Relaxed crystal structures

CsTi3Bi5 (P6/mmm), relaxed in r2SCAN:
{"group": "P6/mmm", "cell": {"a": 5.802, "c": 9.753}, "sites": [["Cs", "1a", 0, 0, 0], ["Ti", "3g", 0.5, 0, 0.5], ["Bi", "1b", 0, 0, 0.5], ["Bi", "4h", "1/3", "2/3", 0.2507]]}
